Relaxed structures from a DFT study of HCl adsorbed on bare monoclinic HfO2(001)

They can include metastable forms and reference structures, such as a clean host or a free molecule. Learned potentials proposed many of the starting structures, and made any amorphous part.

A slab (ClHHf32O64), relaxed in r2SCAN+rVV10 with the first 24 atoms held:
98
Lattice="10.179 0 0 0 10.3684 0 0 0 27" pbc="T T F"
O 4.043 3.686 5
O 9.132 3.686 5
O 4.043 8.87 5
O 9.132 8.87 5
O 1.29 1.035 5.263
O 6.38 1.035 5.263
O 1.29 6.219 5.263
O 6.38 6.219 5.263
Hf 2.806 4.949 5.895
Hf 7.896 4.949 5.895
Hf 2.806 10.133 5.895
Hf 7.896 10.133 5.895
Hf 0.106 2.399 6.099
Hf 5.196 2.399 6.099
Hf 0.106 7.583 6.099
Hf 5.196 7.583 6.099
O 1.55 3.67 6.667
O 6.64 3.67 6.667
O 1.55 8.854 6.667
O 6.64 8.854 6.667
O 3.633 1.3 6.998
O 8.723 1.3 6.998
O 3.633 6.484 6.998
O 8.723 6.484 6.998
O 3.923 3.967 7.592
O 9.018 3.965 7.587
O 3.924 9.15 7.593
O 9.015 9.154 7.592
O 0.875 1.597 7.983
O 5.963 1.597 7.988
O 0.876 6.78 7.987
O 5.963 6.787 7.985
Hf 2.463 2.813 8.471
Hf 7.558 2.81 8.466
Hf 2.461 8.003 8.476
Hf 7.554 7.999 8.469
Hf 4.746 0.233 8.822
Hf 9.833 0.241 8.818
Hf 4.747 5.423 8.813
Hf 9.835 5.418 8.818
O 1.217 4.157 9.307
O 6.33 4.188 9.274
O 1.223 9.364 9.292
O 6.318 9.354 9.299
O 3.191 1.313 9.732
O 8.287 1.319 9.722
O 3.187 6.49 9.728
O 8.289 6.505 9.725
O 3.588 3.85 10.196
O 8.689 3.86 10.191
O 3.578 9.03 10.2
O 8.672 9.048 10.2
O 0.464 6.196 10.649
O 5.549 6.188 10.65
O 0.479 1.033 10.651
O 5.545 1 10.652
Hf 7.125 4.935 11.101
Hf 2.066 4.965 11.107
Hf 2.051 10.144 11.114
Hf 7.132 10.138 11.116
Hf 4.305 2.366 11.474
Hf 9.438 2.4 11.472
Hf 4.304 7.536 11.487
Hf 9.412 7.567 11.457
O 5.926 3.542 11.895
O 0.801 8.802 11.944
O 0.829 3.64 12.013
O 5.85 8.834 11.977
O 7.983 1.235 12.327
O 7.893 6.445 12.34
O 2.88 1.191 12.381
O 2.828 6.397 12.354
O 8.247 3.908 12.848
O 3.17 3.896 12.902
O 3.163 9.021 12.874
O 8.233 9.081 12.901
O 5.247 1.516 13.289
O 0.183 1.573 13.325
O 0.098 6.725 13.279
O 5.202 6.711 13.292
Hf 6.729 2.782 13.787
Hf 6.697 7.926 13.803
Hf 1.561 7.984 13.831
Hf 4.12 0.069 13.945
Hf 1.542 2.953 13.885
Hf 9.09 0.247 14.018
Hf 8.973 5.464 14.011
Hf 3.954 5.385 14.127
O 0.208 4.167 14.638
O 5.672 4.228 14.573
O 0.376 9.345 14.685
O 5.544 9.305 14.704
O 7.853 1.489 14.924
O 2.779 6.835 14.905
O 2.718 1.133 15.005
O 7.802 6.729 14.969
H 2.813 1.355 15.939
Cl 2.879 3.905 15.956

A slab (ClHHf32O64), relaxed in r2SCAN+rVV10 with the first 24 atoms held:
98
Lattice="10.179 0 0 0 10.3684 0 0 0 27" pbc="T T F"
O 4.043 3.686 5
O 9.132 3.686 5
O 4.043 8.87 5
O 9.132 8.87 5
O 1.29 1.035 5.263
O 6.38 1.035 5.263
O 1.29 6.219 5.263
O 6.38 6.219 5.263
Hf 2.806 4.949 5.895
Hf 7.896 4.949 5.895
Hf 2.806 10.133 5.895
Hf 7.896 10.133 5.895
Hf 0.106 2.399 6.099
Hf 5.196 2.399 6.099
Hf 0.106 7.583 6.099
Hf 5.196 7.583 6.099
O 1.55 3.67 6.667
O 6.64 3.67 6.667
O 1.55 8.854 6.667
O 6.64 8.854 6.667
O 3.633 1.3 6.998
O 8.723 1.3 6.998
O 3.633 6.484 6.998
O 8.723 6.484 6.998
O 3.925 3.966 7.593
O 9.015 3.97 7.592
O 9.018 9.15 7.586
O 3.923 9.151 7.592
O 0.876 1.596 7.987
O 5.963 1.603 7.986
O 0.875 6.781 7.983
O 5.963 6.782 7.988
Hf 2.462 2.818 8.475
Hf 7.554 2.815 8.469
Hf 2.463 7.997 8.472
Hf 7.558 7.995 8.465
Hf 4.747 0.238 8.813
Hf 9.835 0.233 8.818
Hf 4.747 5.417 8.822
Hf 9.833 5.425 8.819
O 1.224 4.18 9.291
O 6.318 4.17 9.298
O 1.217 9.341 9.307
O 6.33 9.372 9.274
O 3.187 1.306 9.728
O 8.289 1.32 9.725
O 3.191 6.497 9.732
O 8.287 6.503 9.722
O 3.579 3.846 10.199
O 8.673 3.864 10.2
O 3.588 9.034 10.197
O 8.689 9.044 10.19
O 0.464 1.012 10.649
O 5.549 1.003 10.65
O 0.479 6.218 10.652
O 5.545 6.184 10.652
Hf 2.051 4.959 11.114
Hf 7.132 4.954 11.116
Hf 7.125 10.119 11.101
Hf 2.065 10.15 11.107
Hf 4.304 2.352 11.487
Hf 9.411 2.383 11.457
Hf 4.305 7.55 11.474
Hf 9.438 7.585 11.471
O 0.801 3.617 11.944
O 5.926 8.725 11.895
O 5.851 3.649 11.976
O 0.828 8.826 12.014
O 7.892 1.261 12.34
O 7.983 6.419 12.326
O 2.826 1.215 12.354
O 2.88 6.375 12.381
O 8.247 9.092 12.847
O 3.164 3.838 12.874
O 8.233 3.898 12.901
O 3.17 9.081 12.905
O 0.096 1.541 13.279
O 5.201 1.527 13.293
O 5.246 6.7 13.289
O 0.183 6.759 13.325
Hf 6.697 2.744 13.802
Hf 1.562 2.799 13.829
Hf 6.73 7.965 13.786
Hf 4.119 5.255 13.947
Hf 1.54 8.141 13.887
Hf 8.971 0.282 14.012
Hf 9.091 5.431 14.017
Hf 3.955 0.201 14.129
O 0.206 9.353 14.639
O 5.674 9.411 14.572
O 5.543 4.122 14.703
O 0.378 4.161 14.684
O 2.781 1.654 14.905
O 7.854 6.671 14.924
O 7.8 1.547 14.969
O 2.72 6.325 15.008
H 2.813 6.554 15.94
Cl 2.878 9.097 15.959

A slab (ClHHf32O64), relaxed in r2SCAN+rVV10 with the first 24 atoms held:
98
Lattice="10.179 0 0 0 10.3684 0 0 0 27" pbc="T T F"
O 4.043 3.686 5
O 9.132 3.686 5
O 4.043 8.87 5
O 9.132 8.87 5
O 1.29 1.035 5.263
O 6.38 1.035 5.263
O 1.29 6.219 5.263
O 6.38 6.219 5.263
Hf 2.806 4.949 5.895
Hf 7.896 4.949 5.895
Hf 2.806 10.133 5.895
Hf 7.896 10.133 5.895
Hf 0.106 2.399 6.099
Hf 5.196 2.399 6.099
Hf 0.106 7.583 6.099
Hf 5.196 7.583 6.099
O 1.55 3.67 6.667
O 6.64 3.67 6.667
O 1.55 8.854 6.667
O 6.64 8.854 6.667
O 3.633 1.3 6.998
O 8.723 1.3 6.998
O 3.633 6.484 6.998
O 8.723 6.484 6.998
O 3.922 3.97 7.597
O 9.021 3.966 7.585
O 3.926 9.147 7.59
O 9.016 9.154 7.589
O 0.871 1.603 7.984
O 5.965 1.6 7.985
O 0.877 6.779 7.989
O 5.955 6.791 7.998
Hf 2.459 2.818 8.473
Hf 7.562 2.809 8.466
Hf 2.465 7.998 8.475
Hf 7.554 8 8.464
Hf 4.752 0.231 8.81
Hf 9.829 0.245 8.816
Hf 4.742 5.421 8.828
Hf 9.838 5.415 8.819
O 1.221 4.168 9.312
O 6.334 4.191 9.269
O 1.227 9.365 9.28
O 6.325 9.36 9.289
O 3.196 1.309 9.709
O 8.284 1.315 9.72
O 3.18 6.493 9.748
O 8.283 6.504 9.726
O 3.583 3.859 10.206
O 8.702 3.863 10.188
O 3.584 9.02 10.202
O 8.67 9.043 10.196
O 0.48 1.032 10.644
O 5.551 0.99 10.645
O 0.455 6.197 10.659
O 5.524 6.162 10.683
Hf 7.136 4.933 11.1
Hf 2.058 4.976 11.129
Hf 2.062 10.148 11.087
Hf 7.13 10.131 11.113
Hf 4.324 2.368 11.453
Hf 9.473 2.42 11.483
Hf 4.293 7.531 11.514
Hf 9.368 7.547 11.451
O 5.95 3.534 11.886
O 0.768 8.815 11.928
O 5.883 8.774 11.943
O 0.876 3.624 12.018
O 2.887 1.202 12.309
O 7.97 1.255 12.329
O 7.894 6.419 12.337
O 2.801 6.407 12.416
O 3.236 3.858 12.935
O 8.275 3.896 12.851
O 3.125 9.071 12.885
O 8.219 9.098 12.907
O 5.221 1.546 13.289
O 0.165 1.592 13.316
O 0.082 6.737 13.286
O 5.169 6.733 13.344
Hf 6.784 2.705 13.745
Hf 1.508 8.056 13.736
Hf 6.628 8.012 13.841
Hf 3.944 0.24 14.006
Hf 9.094 0.253 14.004
Hf 1.591 2.894 13.967
Hf 8.968 5.462 14.035
Hf 4.101 5.237 14.124
O 5.752 4.205 14.55
O 0.222 4.184 14.682
O 0.386 9.345 14.671
O 5.45 9.361 14.683
O 2.627 1.365 14.9
O 7.857 1.455 14.936
O 7.78 6.761 14.953
O 2.796 6.905 14.989
H 2.568 6.716 15.907
Cl 2.977 4.152 16.045

A slab (ClHHf32O64), relaxed in r2SCAN+rVV10 with the first 24 atoms held:
98
Lattice="10.179 0 0 0 10.3684 0 0 0 27" pbc="T T F"
O 4.043 3.686 5
O 9.132 3.686 5
O 4.043 8.87 5
O 9.132 8.87 5
O 1.29 1.035 5.263
O 6.38 1.035 5.263
O 1.29 6.219 5.263
O 6.38 6.219 5.263
Hf 2.806 4.949 5.895
Hf 7.896 4.949 5.895
Hf 2.806 10.133 5.895
Hf 7.896 10.133 5.895
Hf 0.106 2.399 6.099
Hf 5.196 2.399 6.099
Hf 0.106 7.583 6.099
Hf 5.196 7.583 6.099
O 1.55 3.67 6.667
O 6.64 3.67 6.667
O 1.55 8.854 6.667
O 6.64 8.854 6.667
O 3.633 1.3 6.998
O 8.723 1.3 6.998
O 3.633 6.484 6.998
O 8.723 6.484 6.998
O 3.926 3.97 7.589
O 9.016 3.963 7.591
O 3.931 9.15 7.585
O 9.011 9.155 7.597
O 0.866 1.606 7.998
O 5.966 1.595 7.989
O 0.875 6.785 7.986
O 5.96 6.787 7.984
Hf 2.464 2.816 8.464
Hf 7.555 2.814 8.475
Hf 2.473 7.993 8.467
Hf 7.548 8.002 8.473
Hf 4.748 0.23 8.819
Hf 9.832 0.237 8.828
Hf 4.74 5.428 8.816
Hf 9.842 5.415 8.81
O 1.236 4.176 9.29
O 6.316 4.181 9.28
O 1.244 9.376 9.269
O 6.31 9.352 9.311
O 3.193 1.32 9.726
O 8.269 1.309 9.748
O 3.194 6.499 9.72
O 8.286 6.493 9.709
O 8.673 3.835 10.203
O 3.58 3.858 10.196
O 3.612 9.047 10.188
O 8.672 9.043 10.206
O 0.461 6.173 10.645
O 5.569 6.215 10.644
O 0.434 0.977 10.683
O 5.544 1.012 10.659
Hf 2.04 4.947 11.113
Hf 7.151 4.963 11.087
Hf 2.047 10.116 11.1
Hf 7.147 10.159 11.129
Hf 9.382 2.347 11.514
Hf 4.278 2.362 11.451
Hf 4.382 7.604 11.483
Hf 9.413 7.552 11.454
O 0.793 3.589 11.943
O 5.858 3.63 11.928
O 0.861 8.717 11.886
O 5.964 8.808 12.018
O 2.804 1.235 12.337
O 2.879 6.439 12.33
O 7.976 6.385 12.309
O 7.891 1.22 12.415
O 3.128 3.914 12.907
O 8.214 3.885 12.886
O 8.324 9.041 12.935
O 3.184 9.08 12.851
O 0.078 1.55 13.345
O 5.17 1.553 13.286
O 0.131 6.731 13.289
O 5.253 6.775 13.316
Hf 6.596 2.873 13.738
Hf 1.693 7.89 13.745
Hf 1.537 2.827 13.841
Hf 3.878 0.278 14.035
Hf 4.002 5.438 14.005
Hf 9.032 5.424 14.007
Hf 6.679 8.078 13.967
Hf 9.187 0.054 14.124
O 0.66 9.39 14.549
O 0.36 4.176 14.683
O 5.473 4.161 14.672
O 5.31 9.367 14.682
O 7.715 6.548 14.9
O 2.766 6.64 14.936
O 2.691 1.577 14.953
O 7.883 1.717 14.989
H 7.65 1.52 15.904
Cl 8.069 9.333 16.046

A slab (ClHHf32O64), relaxed in r2SCAN+rVV10 with the first 24 atoms held:
98
Lattice="10.179 0 0 0 10.3684 0 0 0 27" pbc="T T F"
O 4.043 3.686 5
O 9.132 3.686 5
O 4.043 8.87 5
O 9.132 8.87 5
O 1.29 1.035 5.263
O 6.38 1.035 5.263
O 1.29 6.219 5.263
O 6.38 6.219 5.263
Hf 2.806 4.949 5.895
Hf 7.896 4.949 5.895
Hf 2.806 10.133 5.895
Hf 7.896 10.133 5.895
Hf 0.106 2.399 6.099
Hf 5.196 2.399 6.099
Hf 0.106 7.583 6.099
Hf 5.196 7.583 6.099
O 1.55 3.67 6.667
O 6.64 3.67 6.667
O 1.55 8.854 6.667
O 6.64 8.854 6.667
O 3.633 1.3 6.998
O 8.723 1.3 6.998
O 3.633 6.484 6.998
O 8.723 6.484 6.998
O 3.919 3.967 7.596
O 9.006 3.97 7.612
O 3.918 9.14 7.603
O 9.017 9.149 7.595
O 0.874 1.603 7.978
O 5.975 1.592 7.969
O 0.877 6.785 7.979
O 5.975 6.769 7.977
Hf 2.448 2.828 8.473
Hf 7.54 2.821 8.482
Hf 2.447 8.014 8.49
Hf 7.559 7.991 8.47
Hf 4.753 0.236 8.797
Hf 9.829 0.247 8.818
Hf 4.732 5.433 8.813
Hf 9.836 5.434 8.822
O 6.28 4.148 9.324
O 1.213 4.175 9.32
O 6.313 9.344 9.284
O 1.235 9.387 9.309
O 3.219 1.331 9.688
O 8.272 1.326 9.729
O 3.217 6.533 9.727
O 8.298 6.509 9.724
O 3.567 3.886 10.214
O 8.69 9.056 10.211
O 8.638 3.862 10.252
O 3.592 9.085 10.254
O 0.452 1.048 10.623
O 5.567 1.014 10.616
O 0.508 6.244 10.617
O 5.567 6.206 10.634
Hf 7.097 4.935 11.139
Hf 2.022 4.961 11.147
Hf 7.128 10.132 11.101
Hf 2.054 10.212 11.134
Hf 4.305 2.365 11.421
Hf 9.38 2.361 11.499
Hf 4.368 7.592 11.466
Hf 9.448 7.569 11.474
O 5.874 3.595 12.032
O 0.726 3.669 11.985
O 5.993 8.735 11.957
O 0.847 8.848 11.986
O 2.726 1.427 12.226
O 8.011 6.343 12.324
O 2.858 6.489 12.349
O 7.978 1.126 12.381
O 3.126 3.955 12.922
O 8.359 8.943 12.936
O 8.191 3.787 13.054
O 3.245 9.193 13.061
O 0.167 1.476 13.242
O 5.209 1.458 13.195
O 0.221 6.701 13.248
O 5.261 6.676 13.244
Hf 1.663 2.709 13.794
Hf 6.816 7.811 13.819
Hf 1.675 7.996 13.817
Hf 6.513 2.831 13.913
Hf 9.215 0.089 13.979
Hf 9.209 5.316 14.005
Hf 3.932 5.481 14.031
Hf 4.226 0.204 14.319
O 0.498 4.093 14.697
O 5.432 4.25 14.668
O 5.737 9.188 14.713
O 0.444 9.293 14.726
O 2.694 1.379 14.867
O 7.949 6.526 14.93
O 8.01 1.407 15.023
O 2.766 6.758 14.975
H 7.508 1.188 15.828
Cl 5.407 1.564 16.193

A slab (ClHHf32O64), relaxed in r2SCAN+rVV10 with the first 24 atoms held:
98
Lattice="10.179 0 0 0 10.3684 0 0 0 27" pbc="T T F"
O 4.043 3.686 5
O 9.132 3.686 5
O 4.043 8.87 5
O 9.132 8.87 5
O 1.29 1.035 5.263
O 6.38 1.035 5.263
O 1.29 6.219 5.263
O 6.38 6.219 5.263
Hf 2.806 4.949 5.895
Hf 7.896 4.949 5.895
Hf 2.806 10.133 5.895
Hf 7.896 10.133 5.895
Hf 0.106 2.399 6.099
Hf 5.196 2.399 6.099
Hf 0.106 7.583 6.099
Hf 5.196 7.583 6.099
O 1.55 3.67 6.667
O 6.64 3.67 6.667
O 1.55 8.854 6.667
O 6.64 8.854 6.667
O 3.633 1.3 6.998
O 8.723 1.3 6.998
O 3.633 6.484 6.998
O 8.723 6.484 6.998
O 3.93 3.965 7.591
O 9.014 3.969 7.588
O 9.016 9.147 7.59
O 3.925 9.155 7.592
O 0.872 1.599 7.988
O 5.963 1.598 7.986
O 0.873 6.787 7.985
O 5.964 6.781 7.993
Hf 2.47 2.806 8.467
Hf 7.555 2.81 8.466
Hf 2.466 7.996 8.467
Hf 7.553 8.003 8.476
Hf 4.735 0.246 8.821
Hf 9.842 0.225 8.818
Hf 4.751 5.412 8.823
Hf 9.829 5.426 8.813
O 1.245 4.193 9.267
O 6.309 4.152 9.311
O 1.232 9.349 9.3
O 6.312 9.368 9.295
O 3.181 1.307 9.717
O 8.288 1.311 9.722
O 3.202 6.502 9.727
O 8.283 6.503 9.727
O 3.608 3.856 10.203
O 8.682 3.86 10.183
O 3.587 9.043 10.2
O 8.667 9.035 10.196
O 0.458 0.989 10.648
O 5.553 1.029 10.659
O 0.462 6.189 10.653
O 5.549 6.181 10.666
Hf 2.043 4.939 11.085
Hf 7.137 4.931 11.13
Hf 2.053 10.143 11.118
Hf 7.134 10.145 11.101
Hf 9.421 2.384 11.444
Hf 4.373 2.419 11.511
Hf 9.388 7.536 11.484
Hf 4.322 7.568 11.456
O 0.869 3.534 11.874
O 5.885 8.799 11.936
O 5.949 3.609 12.049
O 0.761 8.831 11.972
O 2.889 1.245 12.335
O 7.888 1.297 12.335
O 2.808 6.436 12.34
O 7.926 6.372 12.355
O 3.175 3.906 12.889
O 8.331 3.857 12.887
O 3.129 9.091 12.9
O 8.229 9.071 12.86
O 0.121 1.538 13.27
O 0.091 6.739 13.303
O 5.178 6.733 13.303
O 5.25 1.579 13.357
Hf 1.617 2.785 13.788
Hf 1.561 7.983 13.812
Hf 6.63 8.026 13.835
Hf 6.914 2.615 13.852
Hf 9.177 0.104 13.991
Hf 3.964 0.261 14.036
Hf 3.821 5.515 13.997
Hf 9.017 5.4 14.111
O 0.572 4.252 14.553
O 5.301 4.163 14.748
O 0.452 9.316 14.748
O 5.415 9.342 14.69
O 7.798 1.131 14.896
O 2.72 1.499 14.937
O 7.825 6.843 14.898
O 2.686 6.751 14.964
H 5.761 4.436 15.556
Cl 7.958 3.898 15.919

A slab (ClHHf32O64), relaxed in r2SCAN+rVV10 with the first 24 atoms held:
98
Lattice="10.179 0 0 0 10.3684 0 0 0 27" pbc="T T F"
O 4.043 3.686 5
O 9.132 3.686 5
O 4.043 8.87 5
O 9.132 8.87 5
O 1.29 1.035 5.263
O 6.38 1.035 5.263
O 1.29 6.219 5.263
O 6.38 6.219 5.263
Hf 2.806 4.949 5.895
Hf 7.896 4.949 5.895
Hf 2.806 10.133 5.895
Hf 7.896 10.133 5.895
Hf 0.106 2.399 6.099
Hf 5.196 2.399 6.099
Hf 0.106 7.583 6.099
Hf 5.196 7.583 6.099
O 1.55 3.67 6.667
O 6.64 3.67 6.667
O 1.55 8.854 6.667
O 6.64 8.854 6.667
O 3.633 1.3 6.998
O 8.723 1.3 6.998
O 3.633 6.484 6.998
O 8.723 6.484 6.998
O 3.924 3.969 7.588
O 9.02 3.965 7.59
O 3.926 9.147 7.589
O 9.015 9.155 7.592
O 0.873 1.598 7.986
O 5.962 1.599 7.988
O 0.875 6.781 7.993
O 5.963 6.787 7.985
Hf 2.466 2.81 8.466
Hf 7.56 2.806 8.467
Hf 2.463 8.003 8.476
Hf 7.555 7.996 8.467
Hf 4.753 0.225 8.818
Hf 9.825 0.246 8.821
Hf 4.74 5.426 8.813
Hf 9.841 5.412 8.822
O 1.219 4.152 9.311
O 6.335 4.193 9.267
O 6.321 9.349 9.299
O 1.223 9.368 9.294
O 3.198 1.311 9.722
O 8.271 1.307 9.717
O 3.193 6.503 9.727
O 8.291 6.502 9.727
O 3.593 3.86 10.183
O 8.698 3.856 10.203
O 3.578 9.035 10.196
O 8.677 9.043 10.199
O 5.547 0.989 10.648
O 0.463 1.029 10.659
O 0.459 6.181 10.666
O 5.551 6.189 10.653
Hf 2.047 4.931 11.13
Hf 7.132 4.939 11.085
Hf 2.045 10.145 11.1
Hf 7.142 10.143 11.118
Hf 4.331 2.384 11.443
Hf 9.462 2.419 11.51
Hf 4.299 7.536 11.483
Hf 9.411 7.567 11.456
O 5.959 3.533 11.873
O 0.796 8.799 11.936
O 0.86 3.609 12.048
O 5.851 8.83 11.972
O 7.978 1.245 12.335
O 2.798 1.297 12.334
O 7.897 6.436 12.339
O 2.837 6.372 12.355
O 3.242 3.857 12.886
O 8.265 3.906 12.888
O 3.139 9.071 12.86
O 8.219 9.091 12.9
O 5.21 1.538 13.269
O 0.088 6.733 13.303
O 5.18 6.739 13.302
O 0.16 1.579 13.357
Hf 6.707 2.784 13.787
Hf 1.541 8.025 13.835
Hf 6.65 7.983 13.811
Hf 1.824 2.616 13.852
Hf 4.086 0.104 13.991
Hf 9.054 0.26 14.036
Hf 8.91 5.515 13.997
Hf 3.929 5.399 14.111
O 5.663 4.252 14.552
O 0.213 4.163 14.747
O 0.327 9.341 14.689
O 5.54 9.316 14.747
O 2.708 1.131 14.895
O 7.81 1.498 14.937
O 2.736 6.842 14.897
O 7.776 6.751 14.963
H 0.675 4.439 15.554
Cl 2.87 3.897 15.919

A slab (ClHHf32O64), relaxed in r2SCAN+rVV10 with the first 24 atoms held:
98
Lattice="10.179 0 0 0 10.3684 0 0 0 27" pbc="T T F"
O 4.043 3.686 5
O 9.132 3.686 5
O 4.043 8.87 5
O 9.132 8.87 5
O 1.29 1.035 5.263
O 6.38 1.035 5.263
O 1.29 6.219 5.263
O 6.38 6.219 5.263
Hf 2.806 4.949 5.895
Hf 7.896 4.949 5.895
Hf 2.806 10.133 5.895
Hf 7.896 10.133 5.895
Hf 0.106 2.399 6.099
Hf 5.196 2.399 6.099
Hf 0.106 7.583 6.099
Hf 5.196 7.583 6.099
O 1.55 3.67 6.667
O 6.64 3.67 6.667
O 1.55 8.854 6.667
O 6.64 8.854 6.667
O 3.633 1.3 6.998
O 8.723 1.3 6.998
O 3.633 6.484 6.998
O 8.723 6.484 6.998
O 3.925 3.971 7.593
O 9.016 3.963 7.59
O 3.93 9.149 7.591
O 9.014 9.153 7.588
O 0.873 1.603 7.986
O 5.964 1.597 7.993
O 0.872 6.783 7.988
O 5.963 6.782 7.986
Hf 2.466 2.812 8.467
Hf 7.553 2.819 8.476
Hf 2.47 7.99 8.467
Hf 7.555 7.995 8.467
Hf 4.751 0.229 8.823
Hf 9.829 0.242 8.813
Hf 4.735 5.43 8.822
Hf 9.842 5.41 8.818
O 1.232 4.165 9.3
O 6.312 4.184 9.295
O 6.309 9.337 9.31
O 1.245 9.378 9.267
O 3.202 1.318 9.727
O 8.283 1.319 9.727
O 3.181 6.492 9.717
O 8.288 6.495 9.722
O 3.587 3.859 10.2
O 8.667 3.851 10.197
O 3.608 9.041 10.203
O 8.682 9.044 10.183
O 0.458 6.174 10.648
O 0.462 1.005 10.653
O 5.549 0.997 10.667
O 5.553 6.213 10.659
Hf 2.053 4.96 11.118
Hf 7.134 4.96 11.101
Hf 2.043 10.123 11.085
Hf 7.137 10.115 11.13
Hf 9.421 7.569 11.444
Hf 4.322 2.384 11.456
Hf 9.388 2.352 11.484
Hf 4.373 7.603 11.511
O 5.885 3.615 11.937
O 0.87 8.718 11.874
O 0.761 3.647 11.972
O 5.951 8.792 12.047
O 2.808 1.252 12.34
O 2.889 6.429 12.336
O 7.888 6.481 12.335
O 7.926 1.188 12.355
O 3.129 3.908 12.901
O 8.228 3.887 12.861
O 8.331 9.042 12.887
O 3.176 9.09 12.89
O 5.177 1.55 13.303
O 0.09 1.555 13.304
O 0.121 6.723 13.27
O 5.249 6.764 13.358
Hf 1.56 2.8 13.812
Hf 6.63 2.842 13.836
Hf 1.618 7.97 13.788
Hf 6.914 7.8 13.852
Hf 3.821 0.332 13.997
Hf 9.176 5.289 13.991
Hf 3.964 5.445 14.037
Hf 9.018 0.215 14.111
O 0.574 9.437 14.553
O 0.451 4.132 14.748
O 5.415 4.158 14.691
O 5.306 9.352 14.746
O 7.823 1.656 14.899
O 7.797 6.315 14.896
O 2.72 6.683 14.937
O 2.686 1.568 14.964
H 5.772 9.63 15.548
Cl 7.962 9.08 15.921
